Relaxed structures from a DFT study of the etch step (*N)2(*NH)Si(NH2) + HF(g) → (*N)2(*NH)SiF + NH3(g) (HF replacing NH2) on amorphous Si3N4 with 4.3 NH2 and 4.3 NH per nm²

They can include metastable forms, forms that only their symmetry keeps from distorting, and reference structures, such as a clean host or a free molecule. Many lattices were held, and may come from another functional. Learned potentials proposed many of the starting structures, and made any amorphous part.

A slab (1 F, 29 H, 46 N and 31 Si atoms), relaxed in r2SCAN+rVV10 with the first 39 atoms held:
107
Lattice="10.7284 0 0 0.5929 10.8538 0 0 0 25" pbc="T T F"
H 2.188 4.547 6
H 5.754 2.33 6.18
H 10.494 4.261 6.169
H 3.997 7.335 6.398
H 6.981 8.052 6.418
H 3.483 2.948 6.589
H 6.258 10.457 6.727
H 5.228 4.859 6.786
Si 1.007 4.577 6.898
H 1.956 8.568 7.009
H 10.335 1.802 7.179
N 3.734 6.919 7.282
Si 5.192 1.868 7.478
N 3.711 2.662 7.536
N 8.811 6.255 7.483
H 2.967 10.382 7.474
N 5.474 0.144 7.553
H 8.732 0.884 7.606
H 11.187 8.916 7.608
N 0.959 6.191 7.706
Si 7.428 7.49 7.714
N 8.138 0.096 7.828
Si 4.791 5.75 7.882
Si 2.231 7.385 7.867
N 10.335 8.554 8.019
N 1.193 3.546 8.275
Si 10.277 6.88 8.401
N 3.258 10.443 8.433
Si 10.619 2.415 8.501
N 6.178 6.616 8.522
Si 6.697 0.455 8.707
N 6.376 2.136 8.839
Si 2.889 3.427 8.774
Si 9.291 9.658 8.783
Si 8.696 4.95 8.914
N 7.897 8.588 8.904
N 9.094 3.269 8.985
N 3.942 4.813 9.137
N 2.371 7.853 9.543
Si 2.261 0.795 9.617
N 0.54 1.14 9.565
Si 3.486 9.26 9.629
Si 7.494 3.034 9.831
N 9.802 5.961 9.787
N 7.27 4.743 9.884
N 3.08 2.264 9.998
N 4.98 8.623 10
Si 6.638 8.917 10.042
Si 6.426 6.203 10.217
N 7.103 10.532 10.346
N 9.645 10.516 10.313
Si 3.914 5.102 10.819
N 3.427 10.558 10.806
Si 10.522 0.266 10.9
Si 1.961 7.069 11.103
N 7.041 7.59 11.1
N 5.013 6.282 11.25
N 2.29 5.344 11.266
Si 10.033 5.741 11.449
N 7.769 2.473 11.454
Si 8.428 10.32 11.512
Si 3.641 2.449 11.624
N 4.631 3.798 11.621
Si 4.7 7.945 11.619
N 0.966 9.681 11.612
N 10.526 4.113 11.832
N 11.107 7.05 11.763
N 3.033 7.993 12.142
N 4.735 1.27 12.224
N 10.467 1.355 12.271
Si 9.427 2.777 12.283
Si 4.373 10.703 12.262
Si 1.464 4.262 12.4
Si 10.641 8.573 12.427
N 8.966 8.856 12.372
Si 6.443 1.747 12.505
H 4.98 4.116 12.516
N 8.704 6.006 12.496
Si 7.923 7.506 12.549
N 2.216 2.691 12.581
N 5.26 9.279 12.585
Si 2.144 9.368 12.844
N 7.368 0.372 12.877
Si 1.257 1.396 13.236
H 8.616 5.338 13.255
N 2.942 10.835 13.315
H 5.766 9.123 13.451
H 8.024 10.797 13.79
N 8.99 3.221 13.906
N 0.861 8.814 13.877
N 6.233 2.707 13.963
N 1.624 4.974 13.956
N 7.071 7.65 14.047
H 6.848 3.51 14.069
H 1.326 5.931 14.082
H 5.275 2.924 14.209
H 9.818 3.557 14.39
H 6.544 6.861 14.396
H 8.618 2.472 14.486
H 0.955 8.173 14.652
N 0.771 1.824 14.835
H 1.39 4.398 14.755
H 7.593 8.071 14.805
H 6.791 1.787 15.113
H 10.662 1.356 15.164
H 1.501 1.676 15.523
F 7.28 1.213 15.756

A slab (1 F, 29 H, 46 N and 31 Si atoms), relaxed in r2SCAN+rVV10 with the first 39 atoms held:
107
Lattice="10.7284 0 0 0.5929 10.8538 0 0 0 25" pbc="T T F"
H 2.188 4.547 6
H 5.754 2.33 6.18
H 10.494 4.261 6.169
H 3.997 7.335 6.398
H 6.981 8.052 6.418
H 3.483 2.948 6.589
H 6.258 10.457 6.727
H 5.228 4.859 6.786
Si 1.007 4.577 6.898
H 1.956 8.568 7.009
H 10.335 1.802 7.179
N 3.734 6.919 7.282
Si 5.192 1.868 7.478
N 3.711 2.662 7.536
N 8.811 6.255 7.483
H 2.967 10.382 7.474
N 5.474 0.144 7.553
H 8.732 0.884 7.606
H 11.187 8.916 7.608
N 0.959 6.191 7.706
Si 7.428 7.49 7.714
N 8.138 0.096 7.828
Si 4.791 5.75 7.882
Si 2.231 7.385 7.867
N 10.335 8.554 8.019
N 1.193 3.546 8.275
Si 10.277 6.88 8.401
N 3.258 10.443 8.433
Si 10.619 2.415 8.501
N 6.178 6.616 8.522
Si 6.697 0.455 8.707
N 6.376 2.136 8.839
Si 2.889 3.427 8.774
Si 9.291 9.658 8.783
Si 8.696 4.95 8.914
N 7.897 8.588 8.904
N 9.094 3.269 8.985
N 3.942 4.813 9.137
N 2.371 7.853 9.543
Si 2.226 0.781 9.609
N 0.519 1.134 9.566
Si 3.477 9.256 9.626
Si 7.577 2.971 9.849
N 9.796 5.956 9.79
N 7.268 4.715 9.914
N 3.055 2.236 9.996
N 4.971 8.636 10.018
Si 6.641 8.927 10.048
Si 6.435 6.191 10.214
N 9.625 10.528 10.314
N 7.059 10.556 10.344
Si 3.905 5.09 10.836
N 3.354 10.54 10.811
Si 10.504 0.261 10.905
H 5.44 3.499 11.124
Si 1.94 7.067 11.1
N 7.022 7.593 11.099
N 5.009 6.269 11.239
N 8.033 2.335 11.327
N 2.295 5.338 11.304
Si 10.017 5.741 11.455
Si 8.366 10.524 11.501
Si 3.563 2.422 11.634
N 4.598 3.752 11.646
Si 4.68 7.926 11.619
N 0.927 9.658 11.604
N 11.08 7.06 11.737
N 10.527 4.138 11.892
Si 9.437 2.739 12.201
N 3 7.975 12.158
N 10.497 1.327 12.296
Si 4.212 10.62 12.296
N 4.53 1.201 12.352
Si 1.448 4.282 12.444
Si 10.559 8.583 12.382
N 8.903 8.955 12.359
N 8.704 6.073 12.515
Si 7.902 7.575 12.541
N 2.183 2.703 12.61
N 5.204 9.261 12.612
Si 2.051 9.313 12.868
N 7.254 0.359 13.024
H 5.615 3.607 13.057
Si 1.233 1.387 13.262
H 8.64 5.457 13.315
Si 5.882 1.28 13.353
N 2.834 10.77 13.364
H 5.636 9.09 13.516
N 6.161 3.03 13.754
H 7.206 3.273 13.755
H 8.025 10.531 13.756
N 8.891 3.063 13.866
N 0.751 8.77 13.874
N 1.659 5.005 13.993
H 1.465 5.994 14.075
N 7.045 7.678 14.052
H 8.735 2.162 14.318
H 6.504 6.873 14.348
H 9.622 3.509 14.414
H 0.819 8.079 14.608
H 5.777 3.225 14.678
F 5.46 0.779 14.828
H 1.318 4.49 14.795
H 7.608 7.998 14.83
N 0.782 1.874 14.865
H 0.095 1.256 15.285
H 1.584 1.886 15.488

A slab (1 F, 29 H, 46 N and 31 Si atoms), relaxed in r2SCAN+rVV10 with the first 39 atoms held:
107
Lattice="10.7284 0 0 0.5929 10.8538 0 0 0 25" pbc="T T F"
H 2.188 4.547 6
H 5.754 2.33 6.18
H 10.494 4.261 6.169
H 3.997 7.335 6.398
H 6.981 8.052 6.418
H 3.483 2.948 6.589
H 6.258 10.457 6.727
H 5.228 4.859 6.786
Si 1.007 4.577 6.898
H 1.956 8.568 7.009
H 10.335 1.802 7.179
N 3.734 6.919 7.282
Si 5.192 1.868 7.478
N 3.711 2.662 7.536
N 8.811 6.255 7.483
H 2.967 10.382 7.474
N 5.474 0.144 7.553
H 8.732 0.884 7.606
H 11.187 8.916 7.608
N 0.959 6.191 7.706
Si 7.428 7.49 7.714
N 8.138 0.096 7.828
Si 4.791 5.75 7.882
Si 2.231 7.385 7.867
N 10.335 8.554 8.019
N 1.193 3.546 8.275
Si 10.277 6.88 8.401
N 3.258 10.443 8.433
Si 10.619 2.415 8.501
N 6.178 6.616 8.522
Si 6.697 0.455 8.707
N 6.376 2.136 8.839
Si 2.889 3.427 8.774
Si 9.291 9.658 8.783
Si 8.696 4.95 8.914
N 7.897 8.588 8.904
N 9.094 3.269 8.985
N 3.942 4.813 9.137
N 2.371 7.853 9.543
Si 2.198 0.77 9.612
N 0.482 1.083 9.576
Si 3.508 9.246 9.629
Si 7.556 2.989 9.756
N 9.811 5.943 9.784
N 7.269 4.697 9.916
N 3.045 2.227 10.002
N 5.032 8.687 10.076
Si 6.73 8.964 10.142
Si 6.477 6.228 10.225
N 7.031 10.669 10.29
N 9.593 10.439 10.39
Si 3.939 5.079 10.848
N 3.286 10.513 10.82
Si 10.526 0.102 10.957
Si 1.924 7.049 11.133
N 7.137 7.598 11.132
N 8.074 2.15 11.188
H 5.507 3.529 11.247
N 5.051 6.268 11.23
Si 7.741 0.399 11.254
N 2.323 5.31 11.313
Si 10.001 5.68 11.452
Si 3.592 2.393 11.643
Si 4.706 7.915 11.645
N 4.613 3.739 11.691
N 10.549 4.043 11.79
N 11.077 6.96 11.839
N 0.846 9.527 11.77
Si 9.53 2.663 12.147
N 3.03 7.946 12.157
N 4.538 1.141 12.346
N 10.532 1.253 12.285
Si 4.183 10.583 12.286
Si 1.455 4.239 12.422
N 8.592 5.8 12.411
N 2.205 2.664 12.624
N 5.222 9.253 12.646
Si 7.881 7.353 12.684
Si 10.533 8.416 12.695
N 7.315 0.256 12.92
Si 2.073 9.234 12.942
N 8.941 8.568 13.067
H 5.593 3.386 13.244
H 8.566 5.159 13.192
Si 1.261 1.339 13.274
H 8.161 10.136 13.261
Si 5.884 1.019 13.376
N 2.844 10.728 13.382
H 5.401 9.031 13.621
N 8.867 2.948 13.763
H 7.211 3.042 13.796
N 6.168 2.765 13.858
N 6.697 7.145 13.944
N 1.525 4.948 13.984
H 6.119 6.316 13.952
N 0.931 8.624 14.038
H 1.238 5.914 14.075
H 8.799 2.029 14.2
H 9.534 3.465 14.331
F 5.437 0.418 14.79
H 5.864 2.91 14.819
H 1.221 4.385 14.767
H 1.047 8.03 14.842
N 0.762 1.833 14.859
H 6.994 7.389 14.878
H 0.124 1.17 15.29
H 1.553 1.928 15.489

A slab (1 F, 29 H, 46 N and 31 Si atoms), relaxed in r2SCAN+rVV10 with the first 39 atoms held:
107
Lattice="10.7284 0 0 0.5929 10.8538 0 0 0 25" pbc="T T F"
H 2.188 4.547 6
H 5.754 2.33 6.18
H 10.494 4.261 6.169
H 3.997 7.335 6.398
H 6.981 8.052 6.418
H 3.483 2.948 6.589
H 6.258 10.457 6.727
H 5.228 4.859 6.786
Si 1.007 4.577 6.898
H 1.956 8.568 7.009
H 10.335 1.802 7.179
N 3.734 6.919 7.282
Si 5.192 1.868 7.478
N 3.711 2.662 7.536
N 8.811 6.255 7.483
H 2.967 10.382 7.474
N 5.474 0.144 7.553
H 8.732 0.884 7.606
H 11.187 8.916 7.608
N 0.959 6.191 7.706
Si 7.428 7.49 7.714
N 8.138 0.096 7.828
Si 4.791 5.75 7.882
Si 2.231 7.385 7.867
N 10.335 8.554 8.019
N 1.193 3.546 8.275
Si 10.277 6.88 8.401
N 3.258 10.443 8.433
Si 10.619 2.415 8.501
N 6.178 6.616 8.522
Si 6.697 0.455 8.707
N 6.376 2.136 8.839
Si 2.889 3.427 8.774
Si 9.291 9.658 8.783
Si 8.696 4.95 8.914
N 7.897 8.588 8.904
N 9.094 3.269 8.985
N 3.942 4.813 9.137
N 2.371 7.853 9.543
Si 2.173 0.793 9.596
N 0.463 1.083 9.574
Si 3.47 9.253 9.64
Si 7.539 2.982 9.782
N 9.818 5.949 9.783
N 7.284 4.709 9.92
N 3.055 2.228 10.009
N 5.02 8.759 10.109
Si 6.72 8.998 10.094
Si 6.449 6.196 10.214
N 7.033 10.672 10.27
N 9.598 10.376 10.398
Si 3.972 5.02 10.845
N 3.145 10.504 10.818
Si 10.515 0.079 10.973
N 8.122 2.096 11.139
N 5.039 6.249 11.218
Si 2.002 7.035 11.152
N 6.972 7.671 11.213
Si 7.738 0.374 11.278
N 2.358 5.303 11.318
Si 10.041 5.636 11.438
N 4.681 3.688 11.621
Si 4.861 7.923 11.649
Si 3.673 2.359 11.651
N 10.578 4.007 11.784
N 0.399 6.911 11.84
N 0.824 9.495 11.836
Si 9.491 2.646 12.149
N 3.128 7.992 12.185
N 4.506 1.036 12.327
N 10.51 1.236 12.29
Si 3.985 10.628 12.277
Si 1.489 4.187 12.395
N 8.632 5.795 12.39
H 5.128 3.955 12.498
N 2.229 2.606 12.612
Si 7.82 7.245 12.692
Si 10.602 8.315 12.699
N 5.208 9.406 12.795
N 7.312 0.069 12.865
H 8.403 4.97 12.953
Si 2.058 9.199 13.003
Si 5.713 0.089 13.14
N 8.975 8.411 13.097
H 8.625 9.394 13.211
Si 1.206 1.358 13.291
N 2.75 10.716 13.448
N 8.683 3.093 13.608
H 5.011 9.028 13.725
H 7.971 2.418 13.874
H 6.099 6.176 13.932
N 6.605 7.063 13.907
N 1.594 4.9 13.972
H 1.277 5.861 14.019
N 0.945 8.506 14.075
H 9.286 3.286 14.399
H 3.756 4.677 14.461
F 5.388 0.176 14.71
H 4.807 3.463 14.749
H 1.145 4.349 14.698
N 4.743 4.474 14.654
N 0.667 1.909 14.833
H 6.902 7.299 14.846
H 1.084 7.877 14.849
H 10.61 1.383 15.202
H 1.391 1.947 15.541
H 4.939 4.846 15.58

A slab (1 F, 29 H, 46 N and 31 Si atoms), relaxed in r2SCAN+rVV10 with the first 39 atoms held:
107
Lattice="10.7284 0 0 0.5929 10.8538 0 0 0 25" pbc="T T F"
H 2.188 4.547 6
H 5.754 2.33 6.18
H 10.494 4.261 6.169
H 3.997 7.335 6.398
H 6.981 8.052 6.418
H 3.483 2.948 6.589
H 6.258 10.457 6.727
H 5.228 4.859 6.786
Si 1.007 4.577 6.898
H 1.956 8.568 7.009
H 10.335 1.802 7.179
N 3.734 6.919 7.282
Si 5.192 1.868 7.478
N 3.711 2.662 7.536
N 8.811 6.255 7.483
H 2.967 10.382 7.474
N 5.474 0.144 7.553
H 8.732 0.884 7.606
H 11.187 8.916 7.608
N 0.959 6.191 7.706
Si 7.428 7.49 7.714
N 8.138 0.096 7.828
Si 4.791 5.75 7.882
Si 2.231 7.385 7.867
N 10.335 8.554 8.019
N 1.193 3.546 8.275
Si 10.277 6.88 8.401
N 3.258 10.443 8.433
Si 10.619 2.415 8.501
N 6.178 6.616 8.522
Si 6.697 0.455 8.707
N 6.376 2.136 8.839
Si 2.889 3.427 8.774
Si 9.291 9.658 8.783
Si 8.696 4.95 8.914
N 7.897 8.588 8.904
N 9.094 3.269 8.985
N 3.942 4.813 9.137
N 2.371 7.853 9.543
Si 2.261 0.794 9.618
N 0.539 1.14 9.566
Si 3.486 9.26 9.629
Si 7.493 3.035 9.831
N 9.802 5.961 9.786
N 7.27 4.743 9.884
N 3.08 2.263 9.997
N 4.979 8.622 9.997
Si 6.637 8.917 10.041
Si 6.426 6.203 10.217
N 7.103 10.532 10.346
N 9.645 10.513 10.313
Si 3.915 5.1 10.819
N 3.426 10.558 10.807
Si 10.52 0.266 10.901
Si 1.962 7.069 11.102
N 7.037 7.592 11.102
N 2.291 5.344 11.265
N 5.014 6.281 11.251
Si 10.035 5.742 11.447
N 7.769 2.475 11.454
Si 8.428 10.317 11.512
Si 3.64 2.448 11.624
N 4.632 3.796 11.62
Si 4.7 7.944 11.618
N 0.967 9.681 11.611
N 10.527 4.113 11.827
N 11.109 7.05 11.761
N 3.033 7.994 12.141
N 4.734 1.269 12.225
N 10.465 1.355 12.271
Si 9.427 2.779 12.282
Si 4.372 10.702 12.263
Si 1.463 4.261 12.397
Si 10.642 8.572 12.425
N 8.967 8.853 12.373
Si 6.444 1.745 12.505
H 4.983 4.111 12.514
N 8.709 6.009 12.496
Si 7.923 7.506 12.549
N 2.215 2.69 12.579
N 5.257 9.278 12.587
Si 2.144 9.368 12.844
N 7.365 0.367 12.876
Si 1.255 1.395 13.236
H 8.611 5.333 13.248
N 2.941 10.836 13.314
H 5.789 9.127 13.438
H 8.036 10.804 13.792
N 8.992 3.231 13.903
N 0.861 8.813 13.875
N 6.236 2.706 13.963
N 1.619 4.971 13.955
N 7.06 7.648 14.041
H 6.847 3.513 14.064
H 1.329 5.93 14.083
H 5.278 2.916 14.213
H 9.822 3.571 14.382
H 6.492 6.874 14.359
H 8.623 2.486 14.49
H 0.949 8.179 14.656
N 0.766 1.825 14.833
H 1.394 4.394 14.755
H 7.588 8.022 14.819
H 6.817 1.796 15.107
H 10.654 1.362 15.159
H 1.492 1.673 15.525
F 7.33 1.235 15.744

A slab (1 F, 29 H, 46 N and 31 Si atoms), relaxed in r2SCAN+rVV10 with the first 39 atoms held:
107
Lattice="10.7284 0 0 0.5929 10.8538 0 0 0 25" pbc="T T F"
H 2.188 4.547 6
H 5.754 2.33 6.18
H 10.494 4.261 6.169
H 3.997 7.335 6.398
H 6.981 8.052 6.418
H 3.483 2.948 6.589
H 6.258 10.457 6.727
H 5.228 4.859 6.786
Si 1.007 4.577 6.898
H 1.956 8.568 7.009
H 10.335 1.802 7.179
N 3.734 6.919 7.282
Si 5.192 1.868 7.478
N 3.711 2.662 7.536
N 8.811 6.255 7.483
H 2.967 10.382 7.474
N 5.474 0.144 7.553
H 8.732 0.884 7.606
H 11.187 8.916 7.608
N 0.959 6.191 7.706
Si 7.428 7.49 7.714
N 8.138 0.096 7.828
Si 4.791 5.75 7.882
Si 2.231 7.385 7.867
N 10.335 8.554 8.019
N 1.193 3.546 8.275
Si 10.277 6.88 8.401
N 3.258 10.443 8.433
Si 10.619 2.415 8.501
N 6.178 6.616 8.522
Si 6.697 0.455 8.707
N 6.376 2.136 8.839
Si 2.889 3.427 8.774
Si 9.291 9.658 8.783
Si 8.696 4.95 8.914
N 7.897 8.588 8.904
N 9.094 3.269 8.985
N 3.942 4.813 9.137
N 2.371 7.853 9.543
Si 2.262 0.798 9.617
N 0.543 1.147 9.571
Si 3.487 9.261 9.632
Si 7.488 3.035 9.842
N 9.794 5.967 9.788
N 7.271 4.743 9.884
N 3.079 2.269 10.001
N 4.983 8.632 10.025
Si 6.645 8.908 10.045
Si 6.426 6.2 10.217
N 7.106 10.525 10.336
N 9.651 10.529 10.303
Si 3.918 5.101 10.822
N 3.42 10.559 10.805
Si 10.522 0.276 10.904
Si 1.963 7.068 11.105
N 7.06 7.573 11.091
N 2.294 5.344 11.268
N 5.013 6.285 11.251
Si 10.034 5.742 11.441
N 7.753 2.495 11.479
Si 8.434 10.321 11.492
Si 3.648 2.451 11.625
N 4.637 3.802 11.636
Si 4.697 7.943 11.633
N 0.967 9.684 11.602
N 10.524 4.112 11.82
N 11.109 7.051 11.764
N 4.739 1.264 12.188
N 3.031 7.991 12.152
N 10.466 1.359 12.286
Si 9.412 2.773 12.303
N 8.966 8.861 12.348
Si 4.375 10.706 12.253
Si 1.457 4.264 12.395
Si 10.637 8.581 12.415
Si 6.447 1.716 12.545
H 4.983 4.128 12.529
N 8.699 6 12.507
N 2.218 2.695 12.585
Si 7.925 7.519 12.552
N 5.274 9.278 12.599
Si 2.14 9.372 12.839
N 7.4 0.357 12.862
Si 1.268 1.397 13.231
N 2.944 10.832 13.309
H 8.974 5.691 13.434
H 5.541 9.173 13.569
H 7.94 10.703 13.733
N 1.613 4.996 13.946
N 0.852 8.826 13.869
N 8.954 3.061 13.955
H 1.408 5.984 14.021
N 6.163 2.432 14.116
H 8.596 3.999 14.093
N 7.195 7.58 14.1
H 5.334 2.988 14.277
H 6.557 6.876 14.438
H 6.999 2.826 14.541
H 9.754 2.929 14.574
H 7.153 8.425 14.65
H 1.267 4.484 14.747
H 0.93 8.198 14.656
N 0.768 1.808 14.838
H 5.845 1.05 14.886
H 0.1 1.14 15.215
F 5.686 0.145 15.255
H 1.549 1.848 15.485

A slab (1 F, 29 H, 46 N and 31 Si atoms), relaxed in r2SCAN+rVV10 with the first 39 atoms held:
107
Lattice="10.7284 0 0 0.5929 10.8538 0 0 0 25" pbc="T T F"
H 2.188 4.547 6
H 5.754 2.33 6.18
H 10.494 4.261 6.169
H 3.997 7.335 6.398
H 6.981 8.052 6.418
H 3.483 2.948 6.589
H 6.258 10.457 6.727
H 5.228 4.859 6.786
Si 1.007 4.577 6.898
H 1.956 8.568 7.009
H 10.335 1.802 7.179
N 3.734 6.919 7.282
Si 5.192 1.868 7.478
N 3.711 2.662 7.536
N 8.811 6.255 7.483
H 2.967 10.382 7.474
N 5.474 0.144 7.553
H 8.732 0.884 7.606
H 11.187 8.916 7.608
N 0.959 6.191 7.706
Si 7.428 7.49 7.714
N 8.138 0.096 7.828
Si 4.791 5.75 7.882
Si 2.231 7.385 7.867
N 10.335 8.554 8.019
N 1.193 3.546 8.275
Si 10.277 6.88 8.401
N 3.258 10.443 8.433
Si 10.619 2.415 8.501
N 6.178 6.616 8.522
Si 6.697 0.455 8.707
N 6.376 2.136 8.839
Si 2.889 3.427 8.774
Si 9.291 9.658 8.783
Si 8.696 4.95 8.914
N 7.897 8.588 8.904
N 9.094 3.269 8.985
N 3.942 4.813 9.137
N 2.371 7.853 9.543
Si 2.261 0.794 9.617
N 0.54 1.14 9.565
Si 3.485 9.26 9.629
Si 7.493 3.034 9.831
N 9.802 5.961 9.787
N 7.271 4.743 9.885
N 3.08 2.264 9.998
N 4.979 8.622 9.996
Si 6.637 8.918 10.04
Si 6.426 6.203 10.217
N 7.102 10.532 10.345
N 9.645 10.514 10.313
Si 3.915 5.101 10.819
N 3.426 10.558 10.806
Si 10.522 0.265 10.899
Si 1.962 7.069 11.102
N 7.035 7.592 11.103
N 2.291 5.344 11.265
N 5.014 6.281 11.252
Si 10.035 5.742 11.45
N 7.769 2.473 11.454
Si 8.428 10.318 11.512
Si 3.642 2.449 11.624
N 4.632 3.797 11.62
Si 4.701 7.945 11.617
N 0.967 9.68 11.61
N 10.526 4.113 11.832
N 11.109 7.049 11.762
N 3.033 7.993 12.142
N 4.735 1.27 12.226
N 10.467 1.354 12.269
Si 9.427 2.775 12.282
Si 4.372 10.703 12.262
Si 1.464 4.262 12.399
Si 10.643 8.572 12.424
N 8.968 8.854 12.372
Si 6.444 1.745 12.507
H 4.986 4.112 12.513
N 8.71 6.012 12.501
Si 7.922 7.508 12.549
N 2.216 2.691 12.58
N 5.255 9.279 12.586
Si 2.145 9.368 12.843
N 7.369 0.369 12.878
Si 1.257 1.396 13.234
H 8.607 5.334 13.25
N 2.941 10.836 13.313
H 5.799 9.136 13.432
H 8.025 10.79 13.788
N 8.99 3.216 13.906
N 0.86 8.814 13.875
N 6.234 2.706 13.963
N 1.626 4.975 13.954
N 7.055 7.66 14.037
H 6.852 3.506 14.074
H 1.343 5.938 14.074
H 5.276 2.924 14.209
H 6.438 6.914 14.333
H 9.82 3.545 14.392
H 8.617 2.463 14.48
H 0.949 8.18 14.655
N 0.767 1.828 14.831
H 1.385 4.407 14.755
H 7.594 7.988 14.828
H 6.789 1.779 15.116
H 10.666 1.346 15.161
H 1.498 1.695 15.521
F 7.276 1.206 15.759

A slab (1 F, 26 H, 45 N and 31 Si atoms), relaxed in r2SCAN+rVV10 with the first 39 atoms held:
103
Lattice="10.7284 0 0 0.5929 10.8538 0 0 0 25" pbc="T T F"
H 2.188 4.547 6
H 5.754 2.33 6.18
H 10.494 4.26 6.169
H 3.997 7.335 6.398
H 6.981 8.052 6.418
H 3.483 2.948 6.589
H 6.258 10.457 6.727
H 5.228 4.858 6.786
Si 1.007 4.578 6.898
H 1.956 8.568 7.009
H 10.335 1.802 7.178
N 3.734 6.919 7.282
Si 5.192 1.868 7.478
N 3.711 2.662 7.536
N 8.811 6.255 7.483
H 2.967 10.382 7.474
N 5.474 0.144 7.553
H 8.732 0.884 7.606
H 11.187 8.916 7.608
N 0.959 6.191 7.706
Si 7.428 7.49 7.714
N 8.138 0.096 7.828
Si 4.791 5.75 7.882
Si 2.231 7.385 7.867
N 10.335 8.554 8.019
N 1.193 3.546 8.276
Si 10.277 6.88 8.401
N 3.258 10.443 8.433
Si 10.619 2.415 8.501
N 6.178 6.616 8.522
Si 6.696 0.455 8.708
N 6.376 2.136 8.84
Si 2.89 3.427 8.774
Si 9.291 9.658 8.783
Si 8.696 4.95 8.914
N 7.897 8.588 8.904
N 9.094 3.269 8.985
N 3.942 4.813 9.137
N 2.371 7.853 9.543
Si 2.259 0.795 9.618
N 0.537 1.142 9.568
Si 3.483 9.26 9.628
Si 7.494 3.033 9.822
N 9.803 5.96 9.784
N 7.272 4.741 9.888
N 3.081 2.264 9.998
N 4.978 8.627 9.998
Si 6.637 8.916 10.04
Si 6.425 6.202 10.216
N 7.102 10.531 10.345
N 9.642 10.516 10.316
Si 3.92 5.094 10.825
N 3.417 10.555 10.806
Si 10.516 0.274 10.904
Si 1.963 7.066 11.1
N 7.036 7.59 11.1
N 5.011 6.284 11.246
N 2.293 5.343 11.261
N 7.76 2.445 11.433
Si 10.038 5.74 11.448
Si 8.427 10.322 11.513
Si 3.637 2.452 11.629
N 4.633 3.796 11.644
Si 4.696 7.945 11.614
N 0.958 9.688 11.616
N 10.529 4.104 11.81
N 11.109 7.055 11.752
N 3.03 7.995 12.14
N 4.731 1.261 12.204
N 10.452 1.362 12.276
Si 9.409 2.787 12.287
Si 4.364 10.7 12.26
Si 6.433 1.725 12.448
Si 1.457 4.26 12.389
Si 10.637 8.572 12.422
N 8.958 8.856 12.378
N 8.728 6.017 12.508
Si 7.92 7.497 12.545
N 2.208 2.689 12.574
H 4.942 4.089 12.565
N 5.257 9.279 12.586
Si 2.138 9.368 12.842
N 7.363 0.379 12.894
Si 1.248 1.402 13.227
H 8.588 5.288 13.21
N 2.933 10.837 13.316
H 5.751 9.113 13.458
F 6.257 2.716 13.709
H 7.822 10.67 13.722
N 8.935 3.303 13.86
N 1.611 4.984 13.941
N 0.856 8.806 13.877
H 1.311 5.945 14.039
N 7.031 7.634 14.032
H 8.158 2.864 14.33
H 6.41 6.864 14.259
H 9.73 3.375 14.487
H 0.959 8.143 14.632
H 1.327 4.426 14.735
N 0.736 1.847 14.817
H 7.621 7.806 14.838
H 10.664 1.317 15.144
H 1.472 1.768 15.51

A slab (1 F, 26 H, 45 N and 31 Si atoms), relaxed in r2SCAN+rVV10 with the first 39 atoms held:
103
Lattice="10.7284 0 0 0.5929 10.8538 0 0 0 25" pbc="T T F"
H 2.188 4.547 6
H 5.754 2.33 6.18
H 10.494 4.261 6.169
H 3.997 7.335 6.398
H 6.981 8.052 6.418
H 3.483 2.948 6.589
H 6.258 10.457 6.727
H 5.228 4.859 6.786
Si 1.007 4.577 6.898
H 1.956 8.568 7.009
H 10.335 1.802 7.179
N 3.734 6.919 7.282
Si 5.192 1.868 7.478
N 3.711 2.662 7.536
N 8.811 6.255 7.483
H 2.967 10.382 7.474
N 5.474 0.144 7.553
H 8.732 0.884 7.606
H 11.187 8.916 7.608
N 0.959 6.191 7.706
Si 7.428 7.49 7.714
N 8.138 0.096 7.828
Si 4.791 5.75 7.882
Si 2.231 7.385 7.867
N 10.335 8.554 8.019
N 1.193 3.546 8.275
Si 10.277 6.88 8.401
N 3.258 10.443 8.433
Si 10.619 2.415 8.501
N 6.178 6.616 8.522
Si 6.697 0.455 8.707
N 6.376 2.136 8.839
Si 2.889 3.427 8.774
Si 9.291 9.658 8.783
Si 8.696 4.95 8.914
N 7.897 8.588 8.904
N 9.094 3.269 8.985
N 3.942 4.813 9.137
N 2.371 7.853 9.543
Si 2.173 0.793 9.597
N 0.462 1.082 9.575
Si 3.47 9.253 9.638
Si 7.541 2.98 9.781
N 9.816 5.949 9.783
N 7.284 4.707 9.921
N 3.054 2.228 10.009
N 5.021 8.752 10.102
Si 6.72 8.998 10.094
Si 6.454 6.196 10.214
N 7.031 10.672 10.27
N 9.595 10.378 10.398
Si 3.971 5.021 10.847
N 3.151 10.503 10.816
Si 10.513 0.081 10.974
N 8.118 2.099 11.142
Si 2 7.029 11.148
N 5.048 6.243 11.232
N 6.979 7.67 11.211
Si 7.736 0.375 11.278
N 2.357 5.299 11.313
Si 10.044 5.632 11.436
N 4.673 3.679 11.614
Si 4.85 7.926 11.641
Si 3.664 2.351 11.657
N 10.579 4.006 11.781
N 0.399 6.911 11.832
N 0.828 9.496 11.829
Si 9.492 2.648 12.151
N 3.126 7.988 12.179
N 4.508 1.032 12.327
N 10.504 1.234 12.294
Si 3.986 10.627 12.277
H 5.258 3.876 12.414
Si 1.492 4.189 12.409
N 8.633 5.798 12.387
N 2.221 2.6 12.608
Si 7.834 7.256 12.684
Si 10.61 8.316 12.694
N 5.206 9.399 12.789
N 7.31 0.068 12.864
H 8.423 4.982 12.971
Si 2.06 9.2 12.998
Si 5.712 0.083 13.144
N 8.985 8.42 13.092
H 8.635 9.403 13.209
Si 1.203 1.356 13.295
N 2.751 10.714 13.446
N 8.684 3.097 13.613
H 5.013 9.025 13.721
H 7.995 2.403 13.891
H 6.082 6.257 13.933
N 6.642 7.101 13.929
N 1.595 4.905 13.967
H 1.315 5.874 14.038
N 0.949 8.504 14.069
H 9.301 3.293 14.394
F 5.387 0.15 14.711
H 1.215 4.359 14.73
N 0.668 1.904 14.837
H 1.088 7.881 14.847
H 6.965 7.292 14.869
H 10.625 1.37 15.22
H 1.399 1.965 15.538
